Relaxed structures from a DFT study of an O dangling bond (backed by three Hf) near the interface of amorphous HfO2 on monolayer MoS2

They can include metastable forms and reference structures, such as a clean host or a free molecule. Learned potentials proposed many of the starting structures, and made any amorphous part.

A periodic cell (H7Hf46Mo16O96S32, charge +1), relaxed in r2SCAN+rVV10:
197
Lattice="12.6898 0 0 0 10.9897 0 0 0 19.6023" pbc="T T T"
S 1.404 1.333 1.533
S 4.541 1.341 1.536
S 7.718 1.331 1.476
S 10.931 1.337 1.514
S 6.126 4.084 1.512
S 9.34 4.069 1.497
S 12.521 4.07 1.515
S 1.409 6.824 1.519
S 7.717 6.832 1.488
S 10.927 6.812 1.475
S 2.993 9.59 1.528
S 6.136 9.583 1.535
S 9.335 9.576 1.48
S 12.528 9.582 1.484
S 2.974 4.078 1.563
S 4.535 6.845 1.56
Mo 9.317 0.418 3.035
Mo 7.735 3.168 3.038
Mo 9.318 5.916 3.03
Mo 7.738 8.657 3.044
Mo 10.93 8.652 3.019
Mo 2.973 0.419 3.103
Mo 6.145 0.424 3.073
Mo 12.502 0.405 3.071
Mo 1.392 3.157 3.107
Mo 4.566 3.165 3.1
Mo 10.92 3.172 3.07
Mo 2.976 5.912 3.107
Mo 6.151 5.917 3.071
Mo 12.504 5.909 3.06
Mo 1.403 8.656 3.066
Mo 4.565 8.669 3.102
S 1.365 1.313 4.646
S 7.74 1.344 4.603
S 10.88 1.326 4.613
S 6.176 4.086 4.624
S 9.316 4.093 4.603
S 12.488 4.097 4.636
S 1.384 6.832 4.643
S 7.751 6.835 4.604
S 10.893 6.827 4.578
S 12.499 9.55 4.596
S 6.174 9.581 4.64
S 9.34 9.555 4.558
S 4.57 1.331 4.656
S 2.988 4.08 4.672
S 4.581 6.829 4.651
S 2.971 9.568 4.653
H 8.988 10.111 6.674
H 11.244 7.46 6.94
H 8.965 3.406 7.135
O 2.473 2.07 7.221
O 12.019 2.586 7.327
O 11.861 10.679 7.253
O 9.109 10.792 7.347
H 6.264 5.431 7.403
O 12.112 7.537 7.357
Hf 10.681 1.204 7.526
O 6.683 6.301 7.536
O 1.559 4.778 7.595
O 3.611 6.628 7.629
O 5.304 3.885 7.787
O 4.28 9.821 7.814
O 8.903 2.825 7.914
O 1.874 9.807 7.953
Hf 3.073 0.547 8.314
O 5.145 1.107 8.271
Hf 0.998 2.871 8.317
Hf 3.563 4.729 8.252
O 10.99 5.008 8.322
Hf 12.628 9.312 8.387
Hf 0.075 5.843 8.544
O 7.537 8.981 8.478
Hf 3.217 8.245 8.606
Hf 6.564 2.601 8.656
Hf 5.952 10.221 8.843
O 1.265 7.533 9.048
Hf 7.179 7.042 9.239
O 7.472 0.679 9.26
O 1.01 1.128 9.279
O 10.427 0.734 9.433
O 9.092 6.447 9.403
O 10.681 8.859 9.406
Hf 9.072 10.069 9.399
O 2.945 3.205 9.577
O 7.453 4.414 9.562
Hf 9.586 4.416 9.58
O 5.273 8.094 9.552
O 0.547 4.269 9.877
O 3.685 5.547 10.15
O 3.138 0.207 10.326
O 0.409 9.725 10.348
O 12.173 6.559 10.439
O 5.931 2.547 10.534
O 11.085 3.2 10.564
O 3.028 8.319 10.738
O 5.758 10.573 10.785
Hf 10.191 7.364 10.919
O 8.421 8.546 10.851
O 8.518 2.656 11.032
O 6.477 6.228 11.091
Hf 1.137 0.541 11.168
Hf 4.598 6.994 11.245
Hf 0.855 7.961 11.157
Hf 10.272 1.582 11.312
O 8.849 10.935 11.322
Hf 7.075 1.064 11.431
Hf 2.932 4.001 11.431
O 10.228 5.352 11.362
Hf 6.838 4.168 11.554
Hf 12.174 4.682 11.605
Hf 4.004 10.206 11.857
O 1.483 5.421 11.957
O 1.758 2.318 12.086
O 11.617 8.282 12.123
O 12.018 0.78 12.193
O 4.876 4.22 12.291
O 5.187 8.599 12.488
O 2.036 10.259 12.481
Hf 8.242 9.303 12.758
O 9.258 7.402 12.994
O 1.495 7.899 13.025
O 4.515 0.625 13.079
O 6.848 2.423 13.09
O 8.195 4.668 13.056
O 3.726 6.527 13.076
O 7.111 10.875 13.195
O 9.786 1.708 13.312
O 12.28 3.601 13.366
O 9.937 9.845 13.529
O 12.184 6.177 13.644
O 2.77 4.033 13.683
Hf 1.77 6.081 13.963
Hf 11.05 7.958 14.04
Hf 11.176 0.37 14.113
Hf 1.306 2.616 14.123
O 6.015 5.944 14.18
Hf 8.519 3.006 14.323
Hf 4.943 7.701 14.292
Hf 4.635 4.457 14.419
Hf 8.045 6.281 14.371
O 7.142 8.304 14.392
Hf 1.59 9.476 14.367
Hf 5.89 0.907 14.455
O 12.242 9.598 14.565
O 1.691 0.566 14.657
O 3.549 9.126 14.825
Hf 11.562 4.791 15.138
O 9.988 6.18 15.132
O 4.803 2.524 15.16
O 0.929 4.597 15.312
O 12.437 1.792 15.355
O 3.464 5.885 15.43
O 1.373 7.552 15.378
O 10.181 3.285 15.474
O 7.812 4.551 15.543
O 7.551 1.758 15.645
O 5.701 10.341 15.699
O 10.204 0.552 15.807
O 9.908 8.737 15.894
O 2.263 2.631 16.102
O 5.201 7.781 16.337
O 11.978 6.612 16.384
O 7.868 6.969 16.507
Hf 6.956 8.826 16.528
O 5.293 4.542 16.612
O 1.629 9.714 16.634
Hf 1.29 0.767 16.705
Hf 3.861 9.564 16.834
Hf 11.227 2.142 17.03
Hf 4.229 2.509 17.115
O 11.82 4.142 17.14
Hf 10.188 7.132 17.068
Hf 0.838 7.767 17.228
O 8.072 10.452 17.232
O 3.342 0.569 17.29
Hf 1.217 4.024 17.279
Hf 7.186 5.137 17.342
Hf 10.348 10.234 17.333
O 12.115 0.148 17.425
Hf 3.8 6.036 17.42
Hf 7.736 1.681 17.631
O 1.613 5.971 17.807
O 3.032 7.953 17.774
O 5.791 1.651 17.985
O 0.525 2.261 17.995
O 3.234 4.057 18.031
O 11.459 8.478 17.983
O 8.442 9.327 18.144
O 5.574 9.403 18.128
O 9.734 1.265 18.175
O 7.869 3.519 18.184
O 9.114 5.834 18.302
O 5.662 6.162 18.492
H 5.798 10.201 18.624
H 9.49 5.149 18.871
H 5.811 6.938 19.047

A periodic cell (H7Hf46Mo16O96S32, charge +1), relaxed in HSE06+D3(BJ):
197
Lattice="12.6898 0 0 0 10.9897 0 0 0 19.6023" pbc="T T T"
S 1.353 1.363 1.546
S 4.499 1.37 1.545
S 7.678 1.362 1.506
S 10.881 1.37 1.543
S 6.087 4.112 1.531
S 9.295 4.102 1.527
S 12.468 4.101 1.535
S 10.876 6.844 1.504
S 1.358 6.853 1.53
S 7.676 6.861 1.513
S 2.944 9.62 1.537
S 6.092 9.615 1.548
S 9.285 9.608 1.508
S 12.476 9.615 1.505
S 2.926 4.106 1.567
S 4.496 6.874 1.566
Mo 9.271 0.448 3.045
Mo 7.69 3.198 3.045
Mo 9.272 5.947 3.041
Mo 7.689 8.687 3.045
Mo 10.882 8.685 3.025
Mo 12.457 0.437 3.071
Mo 2.927 0.45 3.091
Mo 6.099 0.454 3.068
Mo 1.346 3.188 3.097
Mo 4.519 3.195 3.088
Mo 10.873 3.203 3.077
Mo 2.93 5.942 3.09
Mo 6.105 5.947 3.067
Mo 12.458 5.94 3.06
Mo 1.356 8.687 3.057
Mo 4.518 8.7 3.088
S 9.289 9.583 4.545
S 1.327 1.346 4.618
S 4.522 1.363 4.623
S 7.689 1.372 4.587
S 10.841 1.354 4.598
S 2.941 4.112 4.634
S 6.122 4.115 4.6
S 9.269 4.123 4.591
S 12.449 4.128 4.614
S 1.344 6.862 4.61
S 4.528 6.86 4.618
S 7.698 6.866 4.587
S 10.852 6.861 4.565
S 2.924 9.6 4.619
S 6.12 9.61 4.612
S 12.458 9.581 4.574
H 9.016 10.12 6.667
H 11.295 7.449 6.888
H 8.978 3.399 7.121
O 2.476 2.052 7.22
O 12.03 2.579 7.331
O 12.14 7.535 7.338
O 11.865 10.675 7.251
O 9.121 10.79 7.347
H 6.283 5.428 7.432
Hf 10.694 1.202 7.526
O 6.713 6.288 7.549
O 1.574 4.775 7.606
O 3.613 6.623 7.651
O 5.313 3.889 7.808
O 4.282 9.82 7.824
O 8.924 2.824 7.898
O 1.879 9.802 7.948
Hf 3.072 0.538 8.314
O 5.15 1.102 8.272
Hf 1.013 2.869 8.313
Hf 3.574 4.73 8.275
O 10.993 5.032 8.314
Hf 12.632 9.308 8.38
Hf 0.084 5.842 8.544
O 7.54 8.992 8.487
Hf 3.217 8.247 8.605
Hf 6.568 2.596 8.666
Hf 5.954 10.229 8.845
O 1.263 7.54 9.05
Hf 7.189 7.06 9.24
O 7.475 0.675 9.265
O 1.036 1.131 9.285
O 10.431 0.729 9.433
O 9.088 6.439 9.416
O 10.688 8.85 9.398
Hf 9.083 10.067 9.398
O 2.937 3.215 9.586
O 7.483 4.37 9.573
Hf 9.607 4.42 9.57
O 5.281 8.091 9.552
O 0.52 4.262 9.859
O 3.704 5.527 10.175
O 3.147 0.193 10.328
O 0.415 9.729 10.342
O 12.198 6.555 10.444
O 5.945 2.536 10.544
O 11.073 3.198 10.573
O 3.038 8.305 10.727
O 5.768 10.562 10.787
Hf 10.208 7.358 10.911
O 8.443 8.541 10.854
O 8.52 2.628 11.066
O 6.478 6.209 11.069
Hf 1.155 0.534 11.169
Hf 4.609 6.993 11.241
Hf 0.864 7.972 11.156
Hf 10.277 1.573 11.316
O 8.858 10.924 11.322
Hf 7.085 1.053 11.441
O 10.249 5.353 11.352
Hf 2.965 3.982 11.454
Hf 6.858 4.151 11.559
Hf 12.188 4.673 11.6
Hf 4.019 10.203 11.86
O 1.498 5.376 11.964
O 1.785 2.301 12.096
O 11.63 8.27 12.116
O 12.032 0.778 12.188
O 4.903 4.193 12.31
O 5.178 8.585 12.492
O 2.049 10.241 12.475
Hf 8.266 9.296 12.76
O 9.272 7.399 12.996
O 1.516 7.879 13.017
O 4.544 0.616 13.076
O 6.866 2.406 13.102
O 8.207 4.657 13.063
O 3.747 6.502 13.072
O 7.127 10.859 13.196
O 9.809 1.696 13.316
O 12.302 3.598 13.364
O 9.959 9.835 13.527
O 2.793 4.017 13.69
O 12.204 6.172 13.654
Hf 1.786 6.065 13.955
Hf 11.063 7.954 14.031
Hf 11.199 0.359 14.106
Hf 1.321 2.606 14.123
O 6.034 5.936 14.182
Hf 8.541 2.997 14.322
Hf 4.953 7.681 14.292
Hf 4.655 4.448 14.423
Hf 8.063 6.272 14.377
O 7.155 8.292 14.39
Hf 1.607 9.458 14.363
Hf 5.912 0.899 14.455
O 12.263 9.587 14.543
O 1.698 0.546 14.655
O 3.564 9.11 14.828
Hf 11.586 4.784 15.138
O 10.014 6.182 15.131
O 4.822 2.512 15.167
O 12.457 1.779 15.347
O 0.95 4.579 15.308
O 3.485 5.882 15.422
O 1.375 7.539 15.371
O 10.204 3.28 15.464
O 7.836 4.546 15.546
O 7.571 1.752 15.643
O 5.717 10.332 15.703
O 10.234 0.537 15.802
O 9.953 8.722 15.893
O 2.276 2.608 16.098
O 5.214 7.775 16.335
O 11.998 6.574 16.42
O 7.882 6.962 16.505
Hf 6.962 8.82 16.527
O 5.307 4.539 16.606
O 1.647 9.695 16.629
Hf 1.308 0.75 16.698
Hf 3.874 9.544 16.833
Hf 11.249 2.123 17.019
Hf 4.244 2.484 17.114
O 11.845 4.112 17.131
Hf 10.212 7.121 17.07
Hf 0.863 7.742 17.224
O 8.099 10.431 17.233
O 3.354 0.552 17.289
Hf 1.234 4.002 17.274
Hf 7.202 5.129 17.341
Hf 10.373 10.221 17.325
O 12.133 0.138 17.422
Hf 3.814 6.015 17.416
Hf 7.754 1.673 17.626
O 1.642 5.948 17.804
O 3.042 7.933 17.768
O 5.811 1.64 17.98
O 0.547 2.241 17.985
O 3.251 4.035 18.018
O 11.476 8.467 17.983
O 8.46 9.326 18.121
O 5.586 9.394 18.126
O 9.749 1.255 18.16
O 7.876 3.509 18.179
O 9.123 5.831 18.306
O 5.666 6.129 18.5
H 5.802 10.189 18.622
H 9.488 5.152 18.881
H 5.809 6.861 19.105

A periodic cell (H7Hf46Mo16O96S32, net moment 1 μB), relaxed in HSE06+D3(BJ):
197
Lattice="12.6898 0 0 0 10.9897 0 0 0 19.6023" pbc="T T T"
S 1.323 1.378 1.544
S 4.473 1.384 1.543
S 7.651 1.377 1.514
S 10.848 1.385 1.546
S 6.062 4.123 1.53
S 9.263 4.113 1.527
S 12.435 4.114 1.533
S 1.327 6.869 1.524
S 7.649 6.876 1.507
S 10.844 6.86 1.496
S 2.915 9.636 1.532
S 6.064 9.632 1.546
S 9.249 9.635 1.504
S 12.444 9.633 1.499
S 2.897 4.119 1.563
S 4.468 6.888 1.558
Mo 7.66 3.212 3.05
Mo 9.243 5.961 3.037
Mo 7.66 8.703 3.041
Mo 10.85 8.702 3.017
Mo 2.898 0.466 3.088
Mo 6.07 0.469 3.072
Mo 9.241 0.464 3.053
Mo 12.428 0.452 3.071
Mo 1.316 3.203 3.094
Mo 4.49 3.21 3.085
Mo 10.843 3.218 3.079
Mo 2.901 5.957 3.084
Mo 6.076 5.961 3.062
Mo 12.427 5.956 3.054
Mo 1.325 8.703 3.051
Mo 4.488 8.714 3.083
S 9.259 9.594 4.543
S 1.3 1.362 4.617
S 4.49 1.378 4.622
S 7.658 1.387 4.595
S 10.816 1.369 4.602
S 2.912 4.128 4.63
S 6.089 4.133 4.599
S 9.24 4.141 4.592
S 12.421 4.146 4.612
S 1.314 6.878 4.603
S 4.498 6.875 4.612
S 7.668 6.881 4.583
S 10.823 6.879 4.56
S 2.894 9.614 4.614
S 6.09 9.621 4.61
S 12.426 9.593 4.569
H 9.03 10.118 6.664
H 11.287 7.441 6.92
H 9.001 3.407 7.134
O 2.474 2.037 7.221
O 12.049 2.575 7.334
O 12.143 7.524 7.348
O 11.884 10.667 7.257
O 9.139 10.788 7.343
H 6.29 5.438 7.445
Hf 10.713 1.196 7.532
O 1.584 4.771 7.617
O 6.715 6.301 7.559
O 3.621 6.628 7.649
O 5.315 3.89 7.805
O 4.289 9.809 7.826
O 8.938 2.821 7.902
O 1.888 9.79 7.956
Hf 3.076 0.526 8.318
O 5.153 1.099 8.264
Hf 1.028 2.863 8.329
Hf 3.583 4.738 8.288
O 10.998 5.018 8.333
Hf 12.643 9.297 8.398
O 7.544 8.992 8.485
Hf 0.087 5.832 8.562
Hf 3.231 8.239 8.628
Hf 6.573 2.596 8.666
Hf 5.96 10.229 8.849
O 1.273 7.531 9.059
O 7.481 0.678 9.248
O 1.046 1.126 9.297
Hf 7.191 7.063 9.26
O 10.448 0.721 9.431
O 9.089 6.434 9.431
O 10.693 8.849 9.399
Hf 9.088 10.065 9.398
O 2.949 3.219 9.587
O 7.478 4.377 9.57
Hf 9.604 4.412 9.597
O 5.284 8.093 9.571
O 0.54 4.259 9.88
O 3.704 5.542 10.179
O 3.159 0.181 10.324
O 12.197 6.55 10.446
O 0.433 9.719 10.351
O 5.944 2.536 10.535
O 11.089 3.198 10.581
O 3.047 8.295 10.749
O 5.78 10.572 10.785
Hf 10.214 7.357 10.927
O 8.444 8.543 10.851
O 8.537 2.636 11.036
O 6.48 6.216 11.079
Hf 1.166 0.528 11.187
Hf 0.868 7.955 11.175
Hf 10.293 1.568 11.315
Hf 4.609 6.986 11.287
O 8.862 10.932 11.307
Hf 7.095 1.062 11.438
O 10.258 5.35 11.367
Hf 2.953 3.991 11.461
Hf 6.847 4.153 11.562
Hf 12.194 4.672 11.626
Hf 4.033 10.2 11.863
O 1.505 5.407 11.969
O 1.799 2.301 12.1
O 11.644 8.267 12.109
O 12.044 0.781 12.185
O 4.891 4.222 12.302
O 5.207 8.599 12.495
O 2.068 10.245 12.485
Hf 8.273 9.3 12.765
O 8.203 4.67 13.04
O 9.288 7.404 12.985
O 1.523 7.884 13.031
O 4.557 0.615 13.069
O 6.869 2.422 13.066
O 3.767 6.533 13.126
O 7.142 10.874 13.19
O 9.819 1.704 13.299
O 12.321 3.598 13.367
O 9.973 9.851 13.488
O 2.788 4.031 13.69
O 12.206 6.171 13.674
Hf 1.788 6.075 13.982
Hf 11.071 7.962 14.043
Hf 11.2 0.367 14.119
Hf 1.326 2.608 14.138
O 6.035 5.951 14.192
Hf 8.552 3.013 14.296
Hf 5.024 7.733 14.33
Hf 4.649 4.471 14.441
Hf 8.071 6.284 14.38
O 7.189 8.305 14.392
Hf 1.617 9.459 14.381
Hf 5.919 0.887 14.463
O 12.279 9.61 14.507
O 1.717 0.545 14.665
O 3.569 9.094 14.845
O 4.815 2.509 15.148
O 10.007 6.198 15.141
Hf 11.576 4.809 15.192
O 12.464 1.771 15.343
O 0.946 4.579 15.326
O 1.335 7.539 15.382
O 10.209 3.29 15.456
O 7.831 4.535 15.514
O 3.454 5.854 15.461
O 7.558 1.776 15.577
O 5.729 10.312 15.697
O 10.217 0.552 15.798
O 10.027 8.735 15.806
O 2.279 2.604 16.102
O 5.24 7.789 16.368
O 11.96 6.551 16.484
O 7.863 6.929 16.461
O 5.3 4.524 16.595
Hf 7.056 8.851 16.621
O 1.649 9.684 16.638
Hf 1.301 0.733 16.708
Hf 3.897 9.523 16.848
Hf 11.25 2.098 17.028
Hf 4.245 2.471 17.102
Hf 10.138 7.187 17.098
O 11.855 4.082 17.157
Hf 0.821 7.732 17.245
O 8.11 10.495 17.169
O 3.356 0.54 17.295
Hf 1.241 3.993 17.288
Hf 7.211 5.087 17.323
Hf 10.304 10.2 17.328
O 12.106 0.142 17.409
Hf 3.814 6.011 17.436
Hf 7.764 1.593 17.55
O 1.639 5.939 17.834
O 3.056 7.926 17.794
O 5.817 1.603 17.94
O 0.57 2.223 18.004
O 3.262 4.018 18.035
O 11.546 8.495 17.952
O 7.862 3.457 18.139
O 8.78 8.754 18.125
O 9.758 1.275 18.174
O 5.628 9.43 18.152
O 9.129 5.756 18.26
O 5.682 6.09 18.51
H 5.827 10.276 18.566
H 9.518 5.034 18.76
H 5.854 6.837 19.089

A periodic cell (H7Hf46Mo16O96S32, charge -1), relaxed in HSE06+D3(BJ):
197
Lattice="12.6898 0 0 0 10.9897 0 0 0 19.6023" pbc="T T T"
S 1.301 1.331 1.54
S 4.452 1.336 1.54
S 7.629 1.329 1.511
S 10.826 1.336 1.54
S 6.04 4.075 1.524
S 9.239 4.066 1.518
S 12.414 4.069 1.527
S 1.306 6.824 1.522
S 7.629 6.828 1.501
S 10.822 6.815 1.489
S 2.892 9.588 1.531
S 6.041 9.58 1.542
S 9.224 9.588 1.497
S 12.422 9.587 1.497
S 2.875 4.072 1.559
S 4.445 6.84 1.556
Mo 9.219 0.417 3.05
Mo 7.639 3.165 3.045
Mo 9.223 5.914 3.029
Mo 12.405 5.911 3.049
Mo 7.638 8.655 3.038
Mo 10.826 8.656 3.012
Mo 2.877 0.419 3.085
Mo 6.049 0.419 3.068
Mo 12.407 0.406 3.068
Mo 1.294 3.156 3.09
Mo 4.468 3.163 3.081
Mo 10.821 3.172 3.071
Mo 2.878 5.909 3.081
Mo 6.055 5.913 3.057
Mo 1.302 8.656 3.051
Mo 4.467 8.666 3.083
S 9.236 9.547 4.541
S 1.278 1.316 4.615
S 4.47 1.331 4.618
S 7.636 1.339 4.591
S 10.796 1.327 4.597
S 2.889 4.08 4.626
S 6.068 4.085 4.595
S 9.219 4.095 4.585
S 12.398 4.1 4.605
S 1.291 6.83 4.601
S 4.477 6.825 4.609
S 7.649 6.831 4.577
S 10.801 6.832 4.556
S 12.401 9.548 4.567
S 2.872 9.567 4.613
S 6.069 9.573 4.608
H 9.041 10.121 6.661
H 11.273 7.444 6.96
H 9.018 3.425 7.137
O 2.47 2.035 7.214
O 12.066 2.582 7.333
O 11.907 10.673 7.258
O 9.158 10.795 7.333
O 12.144 7.528 7.355
Hf 10.732 1.2 7.532
H 6.298 5.465 7.458
O 1.596 4.782 7.619
O 6.715 6.332 7.567
O 3.629 6.649 7.643
O 5.319 3.909 7.797
O 4.3 9.814 7.824
O 8.947 2.833 7.898
O 1.901 9.792 7.96
Hf 3.083 0.527 8.313
O 5.157 1.112 8.251
Hf 1.044 2.872 8.337
Hf 3.594 4.763 8.296
O 11.005 5.023 8.342
Hf 12.656 9.3 8.41
O 7.55 9.01 8.483
Hf 0.094 5.836 8.573
Hf 6.58 2.615 8.662
Hf 3.251 8.245 8.651
Hf 5.967 10.246 8.85
O 1.286 7.536 9.062
O 7.488 0.698 9.23
O 1.059 1.137 9.305
Hf 7.192 7.084 9.278
O 10.463 0.732 9.425
O 9.093 6.449 9.441
O 10.7 8.867 9.397
Hf 9.094 10.081 9.398
O 2.962 3.237 9.582
O 7.474 4.406 9.562
Hf 9.604 4.425 9.614
O 5.288 8.113 9.588
O 0.56 4.272 9.893
O 3.709 5.572 10.178
O 3.172 0.18 10.313
O 12.199 6.561 10.443
O 0.452 9.724 10.354
O 5.942 2.558 10.522
O 11.104 3.217 10.582
O 3.057 8.295 10.773
O 8.449 8.566 10.847
O 5.797 10.599 10.781
Hf 10.22 7.374 10.94
O 8.554 2.665 11.002
O 6.486 6.245 11.089
Hf 1.176 0.536 11.198
Hf 0.875 7.953 11.187
Hf 10.309 1.585 11.311
Hf 4.609 6.988 11.342
O 8.868 10.959 11.295
Hf 7.105 1.091 11.435
O 10.266 5.364 11.376
Hf 2.948 4.012 11.464
Hf 6.84 4.178 11.559
Hf 12.203 4.69 11.644
Hf 4.049 10.214 11.861
O 1.52 5.447 11.965
O 1.819 2.311 12.098
O 11.658 8.28 12.102
O 12.054 0.795 12.174
O 4.886 4.289 12.289
O 5.238 8.632 12.491
O 2.09 10.264 12.491
Hf 8.282 9.328 12.769
O 4.573 0.645 13.042
O 6.874 2.467 13.022
O 8.193 4.714 13.023
O 9.306 7.429 12.973
O 1.529 7.901 13.036
O 3.793 6.579 13.196
O 7.158 10.914 13.187
O 9.824 1.734 13.28
O 12.341 3.598 13.355
O 9.984 9.875 13.471
O 2.79 4.056 13.682
O 12.213 6.17 13.668
Hf 1.791 6.098 14.003
Hf 11.198 0.39 14.127
Hf 1.337 2.621 14.148
Hf 11.085 7.976 14.052
O 6.039 6.006 14.221
Hf 8.556 3.057 14.269
Hf 8.089 6.321 14.39
Hf 5.111 7.829 14.372
O 7.237 8.346 14.394
Hf 1.623 9.472 14.391
Hf 5.914 0.901 14.467
Hf 4.644 4.529 14.461
O 12.293 9.644 14.473
O 1.736 0.556 14.674
O 3.563 9.08 14.858
O 4.798 2.535 15.128
O 10.015 6.216 15.126
Hf 11.572 4.834 15.221
O 12.47 1.777 15.337
O 0.942 4.579 15.331
O 10.206 3.312 15.446
O 1.306 7.555 15.38
O 7.519 1.861 15.518
O 7.832 4.562 15.499
O 3.404 5.824 15.509
O 5.685 10.311 15.654
O 10.201 0.586 15.785
O 10.099 8.742 15.775
O 2.273 2.611 16.108
O 5.28 7.832 16.406
O 11.968 6.53 16.506
O 7.874 6.945 16.46
O 5.293 4.542 16.589
O 1.648 9.685 16.643
Hf 1.282 0.725 16.715
Hf 7.149 8.911 16.734
Hf 3.912 9.526 16.853
Hf 11.239 2.079 17.027
O 8.08 10.634 17.013
Hf 4.233 2.471 17.085
Hf 10.108 7.204 17.148
O 11.854 4.064 17.171
O 3.343 0.548 17.303
Hf 1.235 3.993 17.296
Hf 7.21 5.103 17.313
Hf 0.791 7.73 17.259
Hf 10.211 10.182 17.32
O 12.068 0.143 17.397
Hf 7.755 1.611 17.484
Hf 3.802 6.01 17.46
O 3.077 7.929 17.812
O 5.807 1.578 17.905
O 1.637 5.934 17.869
O 0.579 2.214 18.017
O 11.607 8.496 17.961
O 3.263 4.006 18.052
O 8.924 8.63 18.066
O 9.73 1.317 18.175
O 7.798 3.476 18.155
O 9.174 5.658 18.211
O 5.658 9.561 18.163
H 5.802 10.479 18.434
O 5.683 6.084 18.527
H 9.553 4.864 18.59
H 5.862 6.822 19.111
